Relaxed structures: monolayer MoSSe (S side down) on IrTe2

The learned potential PET-MAD placed the sheet on the contact. DFT then relaxed the sheet and the contact's outer planes.

The sheet on a slab of the contact (Ir18Mo13S13Se13Te36), relaxed in r2SCAN+rVV10:
93
Lattice="-3.2367 11.2121 0 -8.0916 -8.4091 0 0 0 28.8715" pbc="T T F"
Te -7.552 -6.229 7
Te -4.855 -3.426 7
Te -8.631 -2.492 7
Te -2.158 -0.623 7
Te -5.934 0.311 7
Te -9.71 1.246 7
Te -3.237 3.115 7
Te -7.013 4.049 7
Te -4.316 6.852 7
Ir -7.013 -4.049 8.435
Ir -4.316 -1.246 8.435
Ir -8.092 -0.311 8.435
Ir -1.618 1.557 8.435
Ir -5.394 2.492 8.435
Ir -9.171 3.426 8.435
Ir -2.697 5.295 8.435
Ir -6.473 6.229 8.435
Ir -3.776 9.032 8.435
Te -5.394 -5.606 9.821
Te -2.697 -2.803 9.821
Te -6.473 -1.869 9.821
Te 0 0 9.821
Te -3.776 0.934 9.821
Te -7.552 1.869 9.821
Te -1.079 3.737 9.821
Te -4.855 4.672 9.821
Te -2.158 7.475 9.821
Te -7.545 -6.228 12.42
Te -4.847 -3.457 12.526
Te -8.627 -2.482 12.516
Te -2.164 -0.619 12.513
Te -5.931 0.312 12.534
Te -9.743 1.246 12.513
Te -3.211 3.131 12.523
Te -7.013 4.027 12.506
Te -4.32 6.842 12.534
Ir -7.032 -4.094 13.891
Ir -4.313 -1.27 13.929
Ir -8.11 -0.293 13.929
Ir -1.558 1.566 13.891
Ir -5.371 2.505 13.929
Ir -9.206 3.451 13.88
Ir -6.474 6.189 13.948
Ir -3.8 9.035 13.945
Ir -2.68 5.304 13.954
Te -5.415 -5.619 15.331
Te -9.163 -4.683 15.341
Te -6.504 -1.897 15.271
Te -3.726 0.925 15.271
Te -7.561 1.915 15.28
Te -11.319 2.803 15.336
Te -2.171 7.497 15.344
Te -5.948 8.371 15.336
Te -4.828 4.671 15.353
S -7.55 -4.447 18.642
S -4.322 -4.442 18.646
S -10.797 1.144 18.642
S -1.107 1.16 18.642
S -9.182 3.941 18.637
S -2.722 3.952 18.644
S -4.329 6.759 18.633
S -9.161 -1.659 18.657
S -5.93 -1.639 18.69
S -2.717 -1.629 18.663
S -7.559 1.128 18.684
S -4.349 1.153 18.689
S -5.961 3.937 18.656
Mo -7.565 -6.323 20.157
Mo -9.182 -3.527 20.168
Mo -5.938 -3.517 20.182
Mo -7.559 -0.728 20.206
Mo -4.325 -0.709 20.211
Mo -1.087 -0.712 20.17
Mo -9.183 2.078 20.176
Mo -5.957 2.083 20.205
Mo -2.719 2.09 20.181
Mo -7.569 4.891 20.167
Mo -4.338 4.889 20.167
Mo -5.941 7.701 20.17
Mo -2.705 7.685 20.166
Se -7.564 -4.463 21.859
Se -4.319 -4.455 21.864
Se -9.192 -1.667 21.872
Se -5.94 -1.661 21.899
Se -2.692 -1.651 21.877
Se -10.802 1.145 21.86
Se -7.578 1.149 21.893
Se -4.326 1.163 21.898
Se -1.086 1.157 21.859
Se -9.189 3.957 21.855
Se -5.955 3.969 21.872
Se -2.716 3.961 21.861
Se -4.326 6.757 21.855

The sheet on a slab of the contact (Ir28Mo21S21Se21Te56), relaxed in r2SCAN+rVV10:
147
Lattice="-11.3283 8.4091 0 -11.3283 -8.4091 0 0 0 28.7124" pbc="T T F"
Te -11.059 -6.207 7.033
Te -8.631 -3.204 7.033
Te -12.677 -2.603 7.033
Te -16.723 -2.002 7.033
Te -2.158 -0.801 7.033
Te -6.204 -0.2 7.033
Te -10.249 0.4 7.033
Te -14.295 1.001 7.033
Te -18.341 1.602 7.033
Te -3.776 2.803 7.033
Te -7.822 3.404 7.033
Te -11.868 4.004 7.033
Te -15.914 4.605 7.033
Te -9.44 7.008 7.033
Ir -6.743 -4.605 8.419
Ir -10.789 -4.004 8.419
Ir -14.835 -3.404 8.419
Ir -4.316 -1.602 8.419
Ir -8.361 -1.001 8.419
Ir -12.407 -0.4 8.419
Ir -16.453 0.2 8.419
Ir -20.499 0.801 8.419
Ir -1.888 1.402 8.419
Ir -5.934 2.002 8.419
Ir -9.98 2.603 8.419
Ir -14.025 3.203 8.419
Ir -7.552 5.606 8.419
Ir -11.598 6.207 8.419
Te -8.901 -5.406 9.762
Te -12.947 -4.805 9.762
Te -6.473 -2.403 9.762
Te -10.519 -1.802 9.762
Te -14.565 -1.201 9.762
Te -18.611 -0.601 9.762
Te 0 0 9.762
Te -4.046 0.601 9.762
Te -8.092 1.201 9.762
Te -12.137 1.802 9.762
Te -16.183 2.403 9.762
Te -5.664 4.205 9.762
Te -9.71 4.805 9.762
Te -13.756 5.406 9.762
Te -8.624 -3.186 12.322
Te -16.638 -2.044 12.32
Te -18.325 1.562 12.306
Te -12.719 -2.437 12.426
Te -11.089 -5.934 12.499
Te -20.782 -1.118 12.516
Te -2.244 -0.695 12.508
Te -6.391 -0.127 12.517
Te -10.399 0.529 12.488
Te -14.481 1.056 12.488
Te -3.836 2.834 12.467
Te -7.869 3.626 12.518
Te -11.976 4.138 12.497
Te -16.074 4.656 12.5
Ir -13.211 -6.822 13.85
Ir -6.954 -4.683 13.77
Ir -10.748 -3.602 13.832
Ir -14.825 -3.307 13.787
Ir -18.795 -2.429 13.83
Ir -4.459 -1.491 13.835
Ir -8.619 -1.013 13.811
Ir -16.665 0.118 13.794
Ir -6.048 2.138 13.832
Ir -10.039 2.815 13.837
Ir -14.167 3.311 13.838
Ir -12.574 -0.203 13.877
Ir -20.445 1.233 13.866
Ir -11.595 6.42 13.853
Te -11.298 -8.127 15.136
Te -12.922 -4.544 15.145
Te -17.026 -3.983 15.146
Te -6.655 -2.337 15.099
Te -4.114 0.803 15.111
Te -8.226 1.337 15.1
Te -16.344 2.437 15.119
Te -9.674 5.076 15.123
Te -13.825 5.604 15.096
Te -14.714 -1.068 15.199
Te -12.233 2.055 15.163
Te -9.063 -5.006 15.316
Te -10.749 -1.455 15.314
Te -18.777 -0.271 15.305
S -14.037 -5.294 18.437
S -10.795 -5.275 18.42
S -7.512 -5.252 18.438
S -18.879 -2.465 18.4
S -15.637 -2.473 18.403
S -12.405 -2.464 18.397
S -9.139 -2.464 18.421
S -20.507 0.351 18.419
S -17.233 0.362 18.415
S -14.01 0.372 18.416
S -10.777 0.361 18.417
S -9.169 3.144 18.419
S -5.927 3.111 18.436
S -10.811 5.961 18.445
S -5.893 -2.459 18.499
S -7.524 0.323 18.453
S -4.31 0.313 18.506
S -1.102 0.331 18.47
S -15.614 3.18 18.476
S -12.413 3.179 18.462
S -14.029 5.96 18.519
Mo -15.644 -4.333 19.948
Mo -12.411 -4.33 19.938
Mo -9.164 -4.336 19.941
Mo -20.492 -1.523 19.937
Mo -17.252 -1.524 19.92
Mo -14.02 -1.519 19.922
Mo -10.781 -1.527 19.926
Mo -18.869 1.276 19.938
Mo -7.544 4.077 19.936
Mo -10.791 -7.132 19.958
Mo -5.917 -4.33 20
Mo -7.54 -1.536 19.983
Mo -4.306 -1.528 20.048
Mo -15.626 1.287 19.959
Mo -12.394 1.288 19.954
Mo -9.156 1.274 19.951
Mo -5.928 1.267 19.994
Mo -2.7 1.274 20.002
Mo -14.011 4.091 20.021
Mo -10.776 4.087 19.965
Mo -12.402 6.888 20.01
Se -10.789 -5.255 21.633
Se -7.562 -5.28 21.649
Se -18.864 -2.455 21.617
Se -12.405 -2.453 21.613
Se -9.185 -2.472 21.636
Se -15.638 -2.448 21.617
Se -20.485 0.342 21.632
Se -17.255 0.333 21.627
Se -14.01 0.334 21.634
Se -10.778 0.332 21.63
Se -9.15 3.145 21.639
Se -14.022 -5.238 21.654
Se -5.947 -2.472 21.709
Se -7.561 0.338 21.669
Se -4.315 0.361 21.715
Se -1.06 0.359 21.685
Se -15.635 3.128 21.69
Se -12.373 3.136 21.674
Se -5.933 3.163 21.651
Se -14.001 5.949 21.729
Se -10.752 5.951 21.662
